Relaxed structures: amorphous Hf56La39Sc5 oxide

A learned potential made each cell by melting and quenching, and DFT then relaxed it at 0 K.

A cell of the glass, with its volume free (Hf20La14O64Sc2), relaxed in r2SCAN+rVV10:
100
Lattice="11.3202 0 0 0 11.3202 0 0 0 11.3202" pbc="T T T"
Sc 3.089 2.49 0.038
Hf 2.054 10.689 0.093
O 6.393 4.403 0.207
La 0.073 7.879 0.197
Hf 11.251 3.191 0.347
La 8.649 5.379 0.401
Hf 2.627 5.607 0.554
O 3.731 9.958 0.738
Hf 6.705 2.316 0.753
O 8.811 2.752 0.918
O 1.933 3.758 1.037
O 6.863 0.338 1.123
O 4.731 2.167 1.1
O 9.186 8.987 1.05
O 0.346 10.274 1.122
O 10.867 5.043 1.168
Hf 5.742 6.285 1.427
O 2.15 0.885 1.493
O 1.849 7.095 1.552
O 11.086 2.218 2.18
O 4.174 5.298 2.239
La 4.816 0.054 2.363
O 5.321 7.927 2.422
O 7.333 5.953 2.501
Hf 0.523 0.398 2.648
O 9.649 0.136 2.67
O 7.065 2.586 2.89
Hf 9.878 9.31 2.874
Hf 9.089 2.242 2.959
Sc 11.075 5.432 3.053
O 10.37 7.302 3.124
La 3.059 7.458 3.517
O 0.328 9.794 3.68
O 9.787 4.015 3.809
O 1.545 5.462 3.758
La 5.205 3.84 3.874
O 4.095 1.7 3.998
O 6.206 10.421 4.039
La 6.894 7.614 4.247
O 3.3 9.816 4.192
O 1.289 0.579 4.506
O 8.775 9.094 4.516
O 9.41 1.715 4.975
O 1.023 3.083 5.25
O 6.398 5.431 5.16
O 3.564 6.112 5.343
O 1.503 7.955 5.339
Hf 2.653 1.809 5.364
Hf 1.593 9.962 5.386
Hf 4.971 10.213 5.481
Hf 1.964 4.904 5.617
Hf 10.326 3.408 5.732
La 10.496 7.562 5.699
O 5.163 8.306 5.776
O 3.634 3.548 5.854
La 8.653 11.087 5.949
O 11.23 5.271 6.124
O 3.359 0.089 6.189
O 10.93 9.837 6.438
O 8.56 3.999 6.692
O 8.187 7.118 6.761
O 6.382 10.839 6.795
Hf 7.199 5.389 6.949
La 3.586 7.336 7.279
O 2.378 9.44 7.364
O 2.292 2.056 7.575
O 10.724 2.768 7.677
O 2.411 5.082 7.686
O 5.463 4.552 7.843
O 11.203 7.517 7.937
O 8.277 0.74 8.027
Hf 3.779 3.442 8.044
O 0.968 0.008 8.173
Hf 3.094 0.062 8.211
O 4.726 1.546 8.246
Hf 0.321 9.409 8.392
Hf 6.368 0.24 8.704
O 5.441 7.16 8.733
La 0.174 5.345 8.786
Hf 0.593 1.788 8.917
La 8.58 2.899 8.908
O 4.601 10.323 8.981
O 7.612 5.264 9.072
La 8.318 7.915 9.122
O 10.036 9.59 9.551
Hf 5.655 5.395 9.801
O 7.133 10.001 9.837
O 1.315 3.253 10.04
O 4.005 3.958 10.023
O 2.516 0.857 10.101
O 6.923 1.72 10.106
O 1.552 9.265 10.07
O 10.076 4.034 10.211
O 9.838 6.757 10.281
O 1.481 6.224 10.395
O 10.737 1.382 10.516
La 5.187 8.796 10.625
O 4.327 6.454 11.113
O 6.839 7.008 11.06
La 8.941 11.024 11.266

A cell of the glass, with its volume free (Hf20La14O64Sc2), relaxed in r2SCAN+rVV10:
100
Lattice="11.2389 0 0 0 11.2389 0 0 0 11.2389" pbc="T T T"
O 3.504 8.431 0.021
O 3.449 11.186 0.204
O 10.118 2.363 0.279
O 10.915 4.916 0.257
O 4.368 2.748 0.841
Hf 10.361 6.861 0.776
O 4.294 5.845 0.983
Hf 0.597 3.234 1.098
O 1.892 1.726 1.261
O 9.445 8.68 1.292
O 8.421 3.965 1.366
O 6.946 1.741 1.47
O 0.949 7.093 1.495
O 8.563 11.18 1.587
O 2.048 4.54 1.667
O 5.467 10.287 1.698
Hf 10.509 10.477 1.77
La 5.087 7.826 1.923
O 1.219 10.119 1.971
Hf 8.92 2.024 2.052
Hf 4.038 4.226 2.184
O 7.247 7.083 2.22
La 3.404 0.482 2.653
O 10.631 0.997 2.685
Hf 7.739 5.246 2.718
O 9.655 6.353 2.726
Hf 6.826 0.004 2.83
O 10.816 3.532 2.872
O 5.936 4.415 2.858
Sc 8.673 8.212 3.21
La 0.663 5.741 3.468
O 3.216 9.334 3.572
O 10.356 9.531 3.723
O 3.244 5.864 3.85
O 5.383 0.83 3.86
O 8.18 1.608 3.882
O 7.424 9.653 3.93
O 3.641 3.185 3.959
Hf 1.198 9.722 4.019
O 5.449 7.518 4.283
O 1.693 0.419 4.499
O 7.984 4.692 4.597
O 1.435 7.791 4.646
La 11.104 2.128 4.724
La 6.116 2.835 4.786
Hf 3.535 7.745 4.78
O 1.142 4.094 5.346
O 8.255 7.564 5.31
Hf 3.175 4.534 5.425
O 10.832 6.348 5.556
Hf 6.422 8.408 5.826
Hf 9.03 5.725 5.945
O 5.033 4.505 6.053
O 0.736 9.75 6.082
La 9.413 10.005 6.096
O 4.337 9 6.205
O 9.891 3.751 6.335
O 2.915 6.721 6.483
O 4.282 1.29 6.731
Hf 0.882 7.674 6.698
O 7.189 10.045 6.687
La 2.369 0.223 6.964
O 6.849 2.653 7.138
O 0.735 1.997 7.218
O 9.383 0.863 7.363
Hf 0.633 4.048 7.405
O 2.661 4.112 7.45
O 10.311 8.311 7.405
O 5.962 7.347 7.457
Hf 8.725 2.683 7.701
La 5.937 0.4 7.866
O 8.562 5.746 7.872
O 0.4 6.032 8.046
Hf 3.95 7.916 7.99
La 4.879 4.073 8.247
O 2.014 8.514 8.281
O 10.268 3.645 8.903
Hf 9.931 7.01 8.882
O 4.515 9.731 8.859
O 4.18 6.302 9.221
O 8.407 8.316 9.202
O 1.908 0.459 9.392
La 11.022 1.366 9.477
O 4.663 2.142 9.549
O 8.249 2.231 9.661
La 6.718 6.678 9.687
O 6.855 4.258 10.238
O 6.356 0.124 10.28
O 1.506 3.114 10.313
O 11.195 7.702 10.33
Hf 9.034 4.016 10.617
O 8.937 6.108 10.575
La 1.599 9.589 10.618
Hf 2.99 1.789 10.706
La 8.291 9.976 10.664
Hf 4.936 9.984 10.832
Sc 6.268 2.307 10.935
La 2.365 6.112 11.003
O 10.674 10.697 10.951
O 6.347 8.53 11.082

A cell of the glass, with its volume free (Hf20La14O64Sc2), relaxed in r2SCAN+rVV10:
100
Lattice="11.363 0 0 0 11.363 0 0 0 11.363" pbc="T T T"
O 8.117 9.802 0.095
O 2.939 10.265 0.191
O 3.726 3.746 0.271
O 11.21 0.202 0.745
O 10.585 3.245 0.692
O 5.442 8.691 0.775
O 8.827 1.215 0.906
O 6.176 2.461 0.931
O 2.274 1.406 1.029
O 8.911 5.276 1.11
O 10.952 6.524 1.331
Hf 3.434 8.643 1.291
O 3.157 6.605 1.587
O 7.384 7.095 1.586
Hf 1.561 10.933 1.599
Hf 7.292 9.167 1.702
La 8.255 3.168 1.872
O 6.25 10.987 1.936
O 1.525 8.776 2.013
La 4.225 2.043 2.157
La 0.809 2.727 2.379
Hf 1.197 6.709 2.569
Hf 9.324 6.642 2.675
O 9.057 8.846 2.85
O 3.374 10.951 2.77
La 9.828 11.316 2.818
O 1.635 4.737 2.909
La 5.486 6.412 3.148
O 4.174 8.487 3.264
O 0.744 0.167 3.355
O 10.219 2.277 3.531
O 5.082 4.018 3.626
Hf 5.131 10.502 3.624
O 9.052 4.879 3.779
O 6.663 9.239 3.788
O 10.964 6.915 3.859
O 2.591 2.414 4.005
O 7.685 2.253 4.06
O 7.718 6.982 4.232
O 5.099 1.054 4.311
O 2.252 6.716 4.345
Sc 2.826 4.266 4.672
Hf 9.245 3.196 4.995
Hf 8.239 8.986 5.003
O 9.175 10.719 5.026
La 2.424 0.314 5.146
Hf 5.982 2.741 5.089
O 4.947 6.784 5.309
Hf 3.354 8.103 5.254
O 4.34 9.927 5.496
Hf 8.346 5.918 5.8
O 1.596 9.248 5.803
O 7.394 4.081 5.865
O 1.435 4.317 6.026
La 0.448 6.477 6.032
O 4.408 3.564 6.245
O 9.38 7.69 6.203
O 9.946 4.842 6.36
O 9.619 2.261 6.73
O 7.191 9.617 6.673
O 0.887 0.458 6.844
O 6.428 1.662 6.863
O 2.775 7.001 6.882
La 8.551 0.268 7.197
La 5.002 5.783 7.443
Sc 5.246 10.142 7.369
O 4.021 0.34 7.543
Hf 0.607 9.931 7.453
O 7.491 6.144 7.574
La 0.599 2.798 7.741
Hf 4.66 2.243 7.897
O 10.042 10.021 8.021
O 0.478 7.764 8.144
O 4.51 8.358 8.211
La 8.313 3.756 8.386
O 2.76 2.557 8.454
La 8.988 8.012 8.55
O 5.762 3.885 8.682
Hf 2.464 7.717 8.723
O 2.08 9.768 8.771
O 3.347 5.833 9.139
O 5.878 10.31 9.372
O 8.675 1.361 9.482
O 10.421 3.602 9.544
O 0.449 1.179 9.563
La 2.666 0.551 9.828
O 6.977 7.545 9.848
O 5.024 1.702 9.906
O 9.3 6.171 10.015
Hf 5.35 8.571 10.093
Hf 10.292 1.638 10.74
Hf 5.529 3.553 10.716
O 7.549 4.062 10.667
O 3.409 7.816 10.666
O 1.222 5.407 10.932
La 6.969 0.427 11.005
Hf 10.637 5.07 11.12
Hf 3.185 5.605 11.134
Hf 7.503 6.055 11.145
O 5.48 5.636 11.24

A cell of the glass, with its volume free (Hf20La14O64Sc2), relaxed in r2SCAN+rVV10:
100
Lattice="11.2203 0 0 0 11.2203 0 0 0 11.2203" pbc="T T T"
O 4.173 2.477 0.228
O 5.771 8.714 0.249
O 0.233 8.935 0.542
O 8.648 9.275 0.486
La 3.195 4.696 0.638
O 7.652 0.436 0.702
Hf 4.105 10.137 0.662
O 2.421 0.121 0.806
Hf 6.016 1.835 0.764
O 1.659 2.798 0.99
O 1.942 6.486 1.416
La 6.747 6.973 1.747
O 3.14 8.862 1.767
O 9.012 5.512 1.863
La 10.916 7.01 1.879
Hf 3.17 1.742 1.995
O 4.735 0.344 2.084
La 10.667 2.536 2.091
Hf 8.44 10.429 2.266
O 5.752 2.935 2.373
O 4.643 5.994 2.541
La 0.921 10.237 2.59
O 10.164 0.342 2.661
O 6.999 9.161 2.853
Hf 3.078 7.318 3.043
O 3.246 3.512 3.073
O 9.804 9.14 3.235
O 1.661 1.423 3.302
O 8.818 3.044 3.392
O 0.024 4.423 3.433
O 7.5 0.468 3.63
O 1.246 8.029 3.586
Sc 6.967 2.496 3.897
Hf 8.98 5.001 3.91
Hf 4.737 4.598 4.085
O 6.817 4.709 4.177
O 10.288 6.614 4.192
Hf 1.553 3.384 4.32
O 7.802 6.895 4.256
O 4.123 8.434 4.33
O 2.469 5.567 4.403
La 5.777 10.132 4.636
O 5.164 2.832 5.016
Hf 9.217 8.227 4.955
O 11.173 2.358 5.146
La 9.486 0.691 5.173
Hf 0.85 6.625 5.222
O 4.824 5.885 5.689
O 7.753 2.205 5.803
O 9.029 4.925 5.94
O 0.431 10.968 5.937
O 8.361 9.867 5.978
O 2.327 2.872 6.071
Hf 6.848 6.167 6.053
O 10.875 8.205 6.171
O 6.104 8.337 6.236
O 2.047 7.752 6.304
Sc 4.042 7.834 6.352
O 5.543 0.398 6.663
O 8.467 7.303 6.723
O 0.617 5.388 6.756
Hf 0.852 1.699 6.919
Hf 5.827 2.361 6.853
O 3.335 9.736 6.889
O 6.737 4.39 7.041
Hf 1.272 9.536 7.062
Hf 8.68 3.417 7.177
O 10.035 1.892 7.51
Hf 7.63 8.911 7.679
La 2.667 4.64 7.817
La 10.216 6.514 8.132
O 1.719 0.212 8.172
O 4.5 2.976 8.214
O 6.437 6.805 8.293
O 3.646 7.122 8.324
O 7.279 2.353 8.359
La 4.159 11.123 8.436
O 1.208 2.894 8.495
O 0.44 8.802 8.853
O 6.056 9.437 8.883
O 8.938 4.512 8.956
O 8.961 8.238 9.082
O 8.383 10.598 9.192
La 6.257 4.525 9.404
Hf 5.101 7.654 9.541
La 8.886 1.647 9.862
O 2.074 5.328 9.917
O 3.567 9.27 10.086
Hf 10.183 9.484 10.237
La 1.303 1.577 10.292
La 1.901 7.564 10.382
O 10.688 0.177 10.49
Hf 7.049 10.094 10.621
O 5.425 0.159 10.671
O 4.744 6.085 10.706
O 10.499 6.335 10.704
O 7.24 3.091 11.044
Hf 9.128 4.964 11.036
O 7.425 5.977 10.984
O 10.128 3.161 11.189

A cell of the glass, with its volume free (Hf21La15O66Sc), relaxed in r2SCAN+rVV10:
103
Lattice="11.3007 0 0 0 11.3007 0 0 0 11.3007" pbc="T T T"
O 1.442 1.15 0.106
O 1.188 4.142 0.086
Hf 10.423 8.209 0.235
O 3.952 10.092 0.235
La 3.195 2.849 0.492
O 8.539 8.654 0.689
Hf 8.362 10.825 0.69
Hf 5.34 0.068 0.886
O 7.231 1.28 0.928
O 4.818 4.419 0.862
Hf 2.886 8.707 1.324
Hf 6.694 8.002 1.431
Hf 10.906 3.849 1.461
O 9.048 4.657 1.529
O 2.346 6.605 1.511
O 0.66 8.578 1.576
La 0.362 0.052 1.71
La 6.771 3.416 1.743
O 6.708 6.038 1.719
O 6.592 10.119 1.94
O 4.741 1.613 2.068
O 4.699 8.059 2.108
O 2.511 10.567 2.242
O 9.358 11.267 2.425
O 10.847 2.303 2.717
O 0.387 5.188 2.694
O 2.722 3.335 2.899
La 4.16 5.684 2.859
O 10.241 7.514 3.207
Hf 0.873 7.03 3.26
O 7.597 8.064 3.355
La 8.596 5.887 3.596
O 2.473 8.397 3.642
Hf 3.957 2.045 3.841
Hf 9.237 1.447 3.89
O 5.247 3.709 3.918
O 7.771 2.763 3.979
La 5.8 9.208 4.205
Hf 2.439 10.476 4.196
O 4.414 0.028 4.281
La 0.906 3.665 4.52
O 2.34 5.856 4.498
O 0.419 10.473 4.482
O 2.146 1.261 4.606
La 9.644 9.105 4.723
O 10.241 4.842 4.881
O 4.864 7.074 4.906
O 8.544 11.232 5.067
O 10.402 2.045 5.336
O 0.623 7.488 5.454
Hf 6.364 3.316 5.62
O 7.333 5.088 5.593
Hf 2.791 7.571 5.647
O 3.528 9.553 5.714
O 4.718 2.022 5.874
O 6.277 10.275 6.099
O 7.603 7.656 6.16
Hf 4.539 0.003 6.514
La 0.498 0.588 6.524
Hf 5.907 6.4 6.503
La 9.499 3.958 6.746
O 7.54 2.179 6.814
Hf 7.747 0.116 6.939
O 0.936 3.062 7.032
O 5.429 4.437 7.121
O 10.182 9.211 7.107
O 3.81 6.649 7.189
O 9.779 6.413 7.328
O 2.88 0.669 7.413
O 1.916 8.49 7.405
La 3.186 3.316 7.516
Hf 0.073 7.591 7.51
O 9.584 0.564 7.679
O 5.892 0.425 8.045
Hf 8.373 7.686 8.054
O 6.26 7.338 8.286
O 7.951 9.716 8.43
O 4.142 9.395 8.712
Hf 3.057 7.661 8.823
O 1.164 6.522 8.912
O 0.526 11.252 8.905
O 9.922 4.076 8.961
Hf 10.005 10.437 9.117
O 2.626 2.633 9.443
Sc 6.021 9.318 9.358
O 10.311 8.358 9.45
La 0.22 2.405 9.614
O 8.214 6.412 9.718
La 2.839 11.271 9.69
La 6.981 1.69 9.758
O 3.432 5.882 9.966
O 8.912 0.477 10.225
La 5.785 5.741 10.305
O 7.297 3.915 10.627
Hf 9.117 4.852 10.571
O 4.773 1.332 10.67
O 2.201 8.203 10.69
O 6.643 10.656 10.702
Hf 1.604 6.071 10.906
O 5.911 7.958 10.855
O 10.028 2.965 11.217
O 10.781 6.19 11.281
O 10.428 10.243 11.289

A cell of the glass, with its volume free (Hf20La14O64Sc2), relaxed in r2SCAN+rVV10:
100
Lattice="11.2099 0 0 0 11.2099 0 0 0 11.2099" pbc="T T T"
O 10.831 7.685 0.24
O 3.213 9.789 0.163
O 0.588 10.849 0.275
O 4.465 0.786 0.435
Hf 4.586 2.845 0.398
La 8.105 0.944 0.594
O 2.925 7.142 0.593
O 4.892 4.97 0.684
O 6.094 7.482 0.695
Hf 2.315 0.493 0.791
Sc 0.297 3.144 0.801
Hf 9.351 6.41 0.775
O 6.53 2.769 0.861
Hf 10.461 9.516 1.14
O 6.593 10.199 1.25
O 7.839 5.159 1.528
O 9.7 2.69 1.61
O 8.6 8.107 1.845
O 1.42 4.545 1.901
Hf 2.771 8.741 1.863
O 1.3 1.891 2.158
O 9.415 10.795 2.237
Hf 6.025 5.007 2.449
Hf 6.519 8.513 2.354
O 0.777 9.057 2.375
O 4.221 2.458 2.458
O 2.814 10.783 2.524
O 10.276 6.024 2.606
La 5.068 0.184 2.885
O 4.525 8.745 2.87
O 7.42 1.254 3.026
Hf 2.486 3.181 3.146
Hf 8.677 2.909 3.285
O 6.348 6.712 3.433
O 2.258 7.279 3.432
Hf 0.834 5.861 3.454
O 4.219 4.759 3.631
O 6.877 3.783 3.785
Hf 8.494 11.02 4.005
O 6.795 9.736 4.064
La 8.894 6.947 4.293
O 9.658 1.479 4.419
O 1.347 4.278 4.54
O 9.55 4.128 4.695
La 0.987 9.208 4.726
O 9.611 9.416 4.741
La 4.168 6.837 4.804
O 2.673 1.997 4.878
O 11.119 6.878 5.029
La 5.095 3.204 5.308
O 5.019 0.598 5.354
La 0.229 2.453 5.611
O 7.515 5.801 5.8
O 2.588 10.203 6.037
O 7.856 11.097 6.014
Sc 5.996 10.112 6.22
O 2.082 7.378 6.315
Hf 8.396 4.124 6.398
O 5.191 8.267 6.392
Hf 3.294 0.765 6.501
O 6.989 2.807 6.597
O 4.658 5.166 6.59
Hf 9.183 9.623 6.771
O 11.208 9.335 6.896
O 9.3 7.563 6.956
Hf 0.159 7.189 7.153
O 9.914 2.954 7.259
O 1.369 1.259 7.439
O 3.661 2.612 7.539
La 7.005 6.925 7.686
La 3.241 8.589 7.845
O 7.371 9.299 7.769
O 4.6 10.853 7.845
O 9.611 11.122 8.048
La 7.686 1.156 8.159
O 11.136 5.496 8.222
O 8.376 4.835 8.293
Hf 4.117 4.64 8.428
O 1.003 8.102 8.843
Hf 2.137 2.298 9.089
Hf 10.12 3.866 9.073
O 2.26 4.277 9.123
O 3.351 6.531 9.115
La 0.283 10.549 9.112
O 5.679 5.784 9.292
O 2.669 0.365 9.665
O 5.024 3.255 9.689
O 5.032 8.706 9.735
O 8.603 2.587 9.838
O 6.548 0.091 9.925
O 0.227 2.473 9.853
Hf 4.59 10.724 10.011
La 1.229 6.282 10.291
O 8.256 6.759 10.316
La 7.468 8.972 10.383
La 7.197 4.427 10.463
O 9.384 10.19 10.715
Hf 4.606 6.876 10.754
O 10.428 4.817 10.965
O 2.507 2.499 11.205
